Relaxed point defects in KCuY2S4 (Cmcm)

Each is one defect in a periodic cell, named by the atoms that it adds and removes. Nearby atoms may have rearranged, and its site needn't be the most stable one. Unless it was free, the lattice is the bulk crystal's, which may come from another functional.

P in place of one S atom (Cu10K10PS39Y20, charge +3), loosely relaxed in r2SCAN:
80
Lattice="-9.8773 -6.7293 0 9.8773 -6.7293 0 0 0 13.6867" pbc="T T T"
S -5.955 -6.795 0
P 9.738 -6.786 0.295
Y -2.094 -2.025 0.568
Y -3.959 -8.578 0.848
Y 3.919 -8.542 0.844
Y 1.988 -1.929 0.814
Y -0.023 -8.56 0.874
S -3.988 -3.597 1.549
S -0.052 -3.643 1.5
S 3.963 -3.63 1.548
S -1.991 -10.277 1.581
S 1.969 -10.257 1.6
S 8.85 -7.078 2.259
Cu 0.076 -2.116 3.281
Cu 5.444 -9.205 3.419
Cu -5.878 -8.981 3.424
S -7.798 -7.716 3.402
S -3.969 -7.688 3.429
S 3.913 -7.619 3.434
K 6.034 -5.352 3.402
K -1.999 -5.265 3.449
Cu -2.009 -8.917 3.459
Cu 1.966 -8.88 3.477
S -0.034 -7.692 3.458
K -5.942 -5.295 3.49
K 1.93 -5.256 3.456
K 0.201 -11.706 3.744
S -0.072 -3.362 5.216
S 3.968 -3.545 5.315
S -3.869 -3.427 5.336
S -1.983 -10.24 5.36
S 2.062 -10.165 5.425
Y -3.956 -8.521 6.033
Y 1.992 -1.774 6.003
Y 0 -8.501 6.062
Y 3.988 -8.459 6.059
Y -1.965 -1.781 6.256
S -0.001 -13.397 6.812
S -5.939 -6.687 6.812
S -1.981 -6.682 6.8
S 1.98 -6.667 6.807
S 5.972 -6.655 6.805
Y 0.011 -4.925 7.65
Y -1.968 -11.578 7.734
Y -3.98 -4.933 7.687
Y 3.947 -4.873 7.689
Y 1.981 -11.609 7.76
S 1.942 -3.168 8.35
S -3.961 -9.881 8.407
S 0.008 -9.897 8.438
S 3.977 -9.904 8.418
S -1.977 -3.207 8.415
S -3.992 -5.837 10.225
S 0.013 -5.826 10.181
S 3.939 -5.775 10.236
Cu -1.992 -4.682 10.192
Cu 1.967 -4.56 10.217
Cu -0.02 -11.295 10.331
K -5.972 -8.213 10.291
K -1.98 -8.22 10.332
K 1.978 -8.22 10.341
K 5.896 -8.194 10.334
S -7.937 -5.778 10.339
S 7.879 -5.767 10.296
Cu -5.948 -4.563 10.289
Cu 5.911 -4.543 10.271
K -0.017 -1.487 10.257
S -2.005 -3.339 12.023
S 1.938 -3.243 12.128
S -0.027 -9.953 12.212
S 3.933 -9.981 12.19
S -4.003 -9.94 12.165
Y -4.004 -5.04 12.809
Y -0.01 -5.017 12.795
Y 3.92 -4.968 12.833
Y 1.957 -11.651 12.948
Y -2.043 -11.645 12.895
S 5.863 -6.798 13.627
S -2 -6.785 13.66
S 1.946 -6.784 13.652

P in place of one S atom (Cu10K10PS39Y20, charge +2, atomic moments summing to 0.7 μB), loosely relaxed in r2SCAN:
80
Lattice="-9.8773 -6.7293 0 9.8773 -6.7293 0 0 0 13.6867" pbc="T T T"
S -1.915 -6.655 0.053
S 1.914 -6.662 0.051
S -0.003 -0.674 0.226
Y -2.44 -1.778 0.825
Y 2.433 -1.771 0.837
Y -3.807 -8.538 0.895
Y -0.004 -8.546 0.888
Y 3.812 -8.536 0.893
P -0.002 -2.682 1.187
S -1.934 -10.34 1.546
S 1.933 -10.338 1.543
S -4.104 -3.625 1.554
S 4.1 -3.621 1.556
Cu -5.85 -8.965 3.444
Cu -1.956 -8.965 3.431
Cu 1.958 -8.965 3.43
Cu 5.854 -8.967 3.439
S -7.821 -7.738 3.425
S -3.909 -7.692 3.436
S 0.001 -7.682 3.436
S 3.912 -7.693 3.435
S 7.826 -7.748 3.418
K -1.996 -5.258 3.439
K 1.999 -5.26 3.447
Cu 0.005 -2.112 3.382
K -0.001 -12.053 3.51
K -5.935 -5.3 3.525
K 5.94 -5.303 3.523
S 0.002 -3.502 5.239
S -1.963 -10.291 5.332
S 1.964 -10.291 5.331
S -3.967 -3.556 5.33
S 3.97 -3.556 5.331
Y -3.927 -8.557 6.014
Y 0.001 -8.558 6.011
Y 3.932 -8.557 6.014
Y -2.007 -1.817 6.02
Y 2.011 -1.818 6.022
S -5.923 -6.745 6.85
S -1.966 -6.73 6.843
S 1.969 -6.732 6.844
S 5.925 -6.743 6.849
S 0.001 -0.02 6.83
Y -1.968 -11.664 7.715
Y 1.968 -11.664 7.714
Y -3.959 -4.933 7.691
Y 0.001 -4.927 7.653
Y 3.958 -4.932 7.693
S -1.967 -3.204 8.349
S -3.94 -9.935 8.379
S 0.001 -9.943 8.401
S 3.941 -9.937 8.378
S 1.968 -3.204 8.352
K -5.91 -8.189 10.185
K -1.953 -8.196 10.235
K 1.955 -8.195 10.235
K 5.91 -8.188 10.18
Cu -1.995 -4.52 10.246
K 0 -1.479 10.207
Cu 0 -11.303 10.3
S -7.892 -5.808 10.303
S -3.945 -5.79 10.255
S 0.002 -5.752 10.25
S 3.946 -5.788 10.257
S 7.893 -5.808 10.304
Cu -5.927 -4.531 10.267
Cu 1.996 -4.517 10.252
Cu 5.928 -4.53 10.27
S -3.95 -9.878 12.147
S 3.953 -9.878 12.144
S -2.018 -3.158 12.127
S 2.016 -3.156 12.132
S 0.001 -9.999 12.213
Y 0 -4.858 12.737
Y -2.086 -11.595 12.8
Y 2.089 -11.594 12.796
Y -3.912 -4.908 12.777
Y 3.911 -4.905 12.78
S -5.801 -6.67 13.649
S 5.802 -6.663 13.654

P in place of one S atom (Cu10K10PS39Y20, charge +1), loosely relaxed in r2SCAN:
80
Lattice="-9.8773 -6.7293 0 9.8773 -6.7293 0 0 0 13.6867" pbc="T T T"
S -5.957 -6.789 0
P 9.702 -6.754 0.425
Y -2.086 -2.028 0.601
Y 3.916 -8.533 0.832
Y -3.967 -8.585 0.877
Y -0.024 -8.557 0.885
Y 1.973 -1.926 0.878
S -4.002 -3.612 1.54
S -0.054 -3.644 1.503
S 3.969 -3.632 1.544
S -1.98 -10.266 1.562
S 1.982 -10.253 1.59
S 8.653 -7.075 2.357
Cu -0.013 -2.087 3.327
Cu 5.457 -9.211 3.409
Cu -5.878 -8.979 3.414
Cu -1.969 -8.923 3.449
S -7.822 -7.713 3.408
S -3.939 -7.685 3.427
S 3.943 -7.609 3.428
K -1.985 -5.273 3.445
K 6.037 -5.322 3.402
Cu 1.996 -8.883 3.47
S 0.008 -7.676 3.451
K -5.939 -5.33 3.475
K 1.942 -5.235 3.455
K 0.23 -11.743 3.701
S -0.081 -3.392 5.236
S 3.971 -3.552 5.319
S -3.874 -3.439 5.331
S -1.955 -10.252 5.358
S 2.071 -10.177 5.422
Y 2.001 -1.791 5.947
Y -3.943 -8.539 5.983
Y 0.013 -8.504 6.029
Y 3.992 -8.454 6.045
Y -1.946 -1.786 6.224
S 0.012 -13.403 6.826
S -5.932 -6.69 6.812
S -1.981 -6.686 6.803
S 1.984 -6.67 6.812
S 5.982 -6.661 6.796
Y -3.981 -4.938 7.693
Y 0.011 -4.917 7.656
Y 3.952 -4.867 7.704
Y -1.964 -11.582 7.759
Y 1.986 -11.618 7.78
S 1.946 -3.162 8.342
S -3.953 -9.874 8.398
S 0.018 -9.891 8.432
S 3.982 -9.9 8.413
S -1.987 -3.201 8.405
S -3.988 -5.849 10.222
S 0.007 -5.825 10.185
S 3.93 -5.777 10.232
Cu -1.993 -4.668 10.196
Cu 1.953 -4.531 10.23
K -0.018 -1.488 10.238
Cu -0.012 -11.287 10.32
K -5.963 -8.223 10.295
K -1.975 -8.223 10.336
K 1.979 -8.212 10.34
K 5.889 -8.186 10.335
S -7.927 -5.809 10.341
S 7.888 -5.798 10.295
Cu -5.944 -4.562 10.278
Cu 5.918 -4.53 10.267
S -2.02 -3.325 12.03
S 1.926 -3.212 12.141
S -0.016 -9.954 12.211
S 3.922 -9.987 12.188
S -3.994 -9.931 12.169
Y -4.013 -5.043 12.796
Y -0.01 -5.001 12.798
Y 3.921 -4.948 12.811
Y -2.037 -11.654 12.876
Y 1.942 -11.666 12.944
S 1.944 -6.777 13.643
S 5.845 -6.808 13.576
S -2.007 -6.779 13.655

P in place of one S atom (Cu10K10PS39Y20, atomic moments summing to 0.5 μB), loosely relaxed in r2SCAN:
80
Lattice="-9.8773 -6.7293 0 9.8773 -6.7293 0 0 0 13.6867" pbc="T T T"
P 0 -0.007 0
Y -3.962 -8.544 0.849
Y -0.001 -8.539 0.845
Y 3.95 -8.547 0.846
Y -2.004 -1.845 0.861
Y 1.999 -1.844 0.868
S -1.974 -10.275 1.524
S 1.963 -10.275 1.528
S -3.982 -3.569 1.537
S -0.005 -3.569 1.534
S 3.978 -3.573 1.536
K -0.003 -11.989 3.444
Cu -5.934 -8.936 3.418
Cu -1.982 -8.927 3.411
Cu 1.974 -8.922 3.413
Cu 5.924 -8.937 3.419
S -7.908 -7.681 3.419
S -3.957 -7.683 3.417
S -0.004 -7.678 3.416
S 3.953 -7.681 3.417
S 7.899 -7.684 3.414
K -5.935 -5.273 3.412
K -1.983 -5.273 3.42
K 1.976 -5.271 3.419
K 5.931 -5.273 3.412
Cu -0.003 -2.215 3.421
S -1.98 -10.271 5.311
S 1.976 -10.268 5.31
S -3.952 -3.545 5.315
S -0.005 -3.547 5.318
S 3.951 -3.547 5.314
Y -3.953 -8.538 5.978
Y -0.003 -8.536 5.977
Y 3.95 -8.538 5.98
Y -1.977 -1.812 5.986
Y 1.974 -1.817 5.982
S -5.931 -6.73 6.837
S -1.981 -6.727 6.838
S 1.976 -6.728 6.839
S 5.922 -6.728 6.841
S 9.877 -6.728 6.84
Y -1.98 -11.645 7.694
Y 1.973 -11.642 7.693
Y -3.956 -4.922 7.699
Y -0.004 -4.922 7.701
Y 3.949 -4.917 7.7
S -3.952 -9.911 8.367
S -0.006 -9.912 8.361
S 3.951 -9.913 8.367
S -1.983 -3.19 8.367
S 1.972 -3.189 8.37
K -0.006 -1.472 10.238
Cu 0.002 -11.244 10.257
K -5.938 -8.188 10.269
K -1.98 -8.186 10.262
K 1.976 -8.189 10.261
K 5.932 -8.187 10.269
S -7.907 -5.779 10.26
S -3.959 -5.779 10.263
S -0.004 -5.783 10.264
S 3.951 -5.778 10.262
S 7.902 -5.778 10.254
Cu -5.933 -4.525 10.26
Cu -1.982 -4.536 10.265
Cu 1.974 -4.537 10.267
Cu 5.929 -4.526 10.261
S -3.979 -9.891 12.144
S -0.003 -9.889 12.143
S 3.978 -9.895 12.144
S -1.97 -3.186 12.15
S 1.964 -3.188 12.154
Y -1.998 -11.625 12.811
Y 1.993 -11.618 12.814
Y -3.951 -4.913 12.834
Y -0.009 -4.922 12.835
Y 3.951 -4.915 12.832
S -5.907 -6.725 13.677
S -1.983 -6.739 13.68
S 1.974 -6.729 13.679
S 5.899 -6.731 13.682

P in place of one S atom (Cu20K20PS79Y40, charge -1), relaxed in r2SCAN:
160
Lattice="-7.9018 13.4586 0 -5.9264 -6.7293 13.6867 5.9264 6.7293 13.6867" pbc="T T T"
S -2.003 3.173 1.522
K -0.001 1.5 3.422
Cu -1.89 4.574 3.423
S -3.963 5.774 3.422
K -5.926 8.196 3.422
Cu -7.895 11.266 3.422
S -5.924 12.52 3.422
S -2.003 3.173 5.321
S -7.902 9.924 5.319
S -3.956 9.926 5.322
Y 0.001 4.938 5.914
Y -1.975 -1.801 5.987
Y -3.941 4.919 5.976
Y -5.927 11.658 5.988
S -3.955 -0.003 6.848
S 0 -0.002 6.848
S -5.934 6.734 6.843
S -2 6.724 6.896
S -3.947 13.454 6.853
Y -5.925 1.812 7.702
Y -1.97 1.829 7.696
Y -7.903 8.543 7.701
Y -3.949 8.534 7.701
Y 0 8.522 7.691
Y -5.934 15.287 7.698
S -7.905 3.544 8.368
S -3.96 3.543 8.371
S 0 3.535 8.373
S -9.878 10.274 8.367
S -5.928 10.272 8.368
S -1.973 10.267 8.367
S -3.943 17 8.373
K -1.976 5.264 10.247
K 1.971 5.267 10.247
K -3.955 -1.462 10.284
S -5.934 0.95 10.263
S -1.981 0.946 10.263
Cu -7.911 2.2 10.264
Cu -3.958 2.199 10.265
Cu -0.005 2.198 10.265
K -9.877 5.264 10.273
K -5.927 5.263 10.269
S -11.853 7.672 10.26
S -7.905 7.676 10.263
S -3.959 7.679 10.271
S -0.007 7.679 10.267
Cu -9.884 8.928 10.263
Cu -5.935 8.93 10.266
Cu -1.984 8.93 10.267
Cu 1.968 8.928 10.265
K -7.904 11.999 10.263
K -3.951 11.993 10.257
K 0 11.992 10.261
S -5.927 14.402 10.269
S -1.979 14.405 10.266
Cu -3.958 15.657 10.268
S -5.926 -3.195 12.157
S -7.9 3.538 12.163
S -3.954 3.54 12.163
S 0.001 3.545 12.161
S -9.869 10.271 12.157
S -5.926 10.273 12.162
S -1.979 10.273 12.162
S 1.966 10.272 12.159
S -3.952 17.004 12.163
Y -9.875 1.805 12.829
Y -5.926 1.792 12.839
Y -1.978 1.804 12.822
Y -7.905 8.542 12.829
Y -3.953 8.542 12.831
Y 0.002 8.541 12.828
Y -11.861 8.558 12.832
Y 3.957 8.558 12.834
Y -5.931 15.271 12.823
Y -1.977 15.272 12.829
S -7.926 -0.006 13.634
S -3.929 -0.006 13.635
S -9.873 6.724 13.677
S -5.926 6.733 13.687
S -1.977 6.733 13.689
S 1.971 6.726 13.682
S -7.895 13.461 13.689
S -3.951 13.464 13.689
S -0.008 13.463 13.687
Y -11.853 4.928 14.543
Y -7.901 4.92 14.543
Y -3.95 4.918 14.543
Y 0.002 4.921 14.542
Y 3.951 4.929 14.543
Y -5.927 11.653 14.545
Y -1.974 11.653 14.545
Y -5.926 -1.792 14.617
Y -1.987 -1.811 14.554
Y 1.986 11.648 14.555
S -3.924 -3.559 15.208
S -9.883 3.196 15.209
S -5.926 3.199 15.207
S -1.971 3.194 15.208
S 1.978 3.193 15.212
S -7.894 9.918 15.209
S -3.951 9.919 15.212
S -0.008 9.918 15.21
S -1.976 16.653 15.211
Cu -4.04 -2.161 17.108
S -1.961 -0.961 17.109
P -5.926 -0.864 17.109
K -7.92 1.475 17.109
K -3.931 1.473 17.109
K -0.002 1.464 17.109
Cu -9.874 4.536 17.108
Cu -5.92 4.531 17.108
Cu -1.966 4.533 17.108
Cu 1.985 4.535 17.108
S -7.899 5.785 17.109
S -3.946 5.784 17.109
S 0.006 5.786 17.109
S 3.958 5.79 17.109
K -9.874 8.201 17.109
K -5.926 8.194 17.109
K -1.974 8.194 17.109
K 1.974 8.201 17.108
Cu -7.89 11.26 17.108
Cu -3.945 11.262 17.108
Cu -0.003 11.26 17.108
S -5.918 12.515 17.109
S -1.978 12.517 17.109
K -3.951 14.931 17.108
S -3.924 -3.559 19.009
S -5.926 3.199 19.01
S -1.971 3.195 19.009
S 1.978 3.193 19.006
S -7.894 9.918 19.008
S -3.951 9.92 19.005
S -0.009 9.919 19.007
Y -1.987 -1.81 19.663
Y -7.901 4.92 19.674
Y -3.95 4.918 19.674
Y 0.002 4.922 19.676
Y -5.927 11.653 19.673
Y -1.974 11.653 19.672
S -5.926 6.733 20.53
S -1.977 6.733 20.528
S -7.895 13.461 20.528
S -3.951 13.464 20.528
S -3.929 -0.005 20.581
Y -1.978 1.804 21.395
Y -7.905 8.542 21.388
Y -3.953 8.542 21.386
Y -5.931 15.271 21.393
S -3.954 3.54 22.054
S 0.001 3.544 22.056
S -5.926 10.273 22.056
S -3.959 7.679 23.946
S -1.981 0.946 23.953
Cu -0.005 2.198 23.952
K -1.975 5.264 23.97
Cu -5.936 8.93 23.952
K -7.904 11.999 23.954
S -5.928 10.272 25.849
S -7.901 13.456 27.369
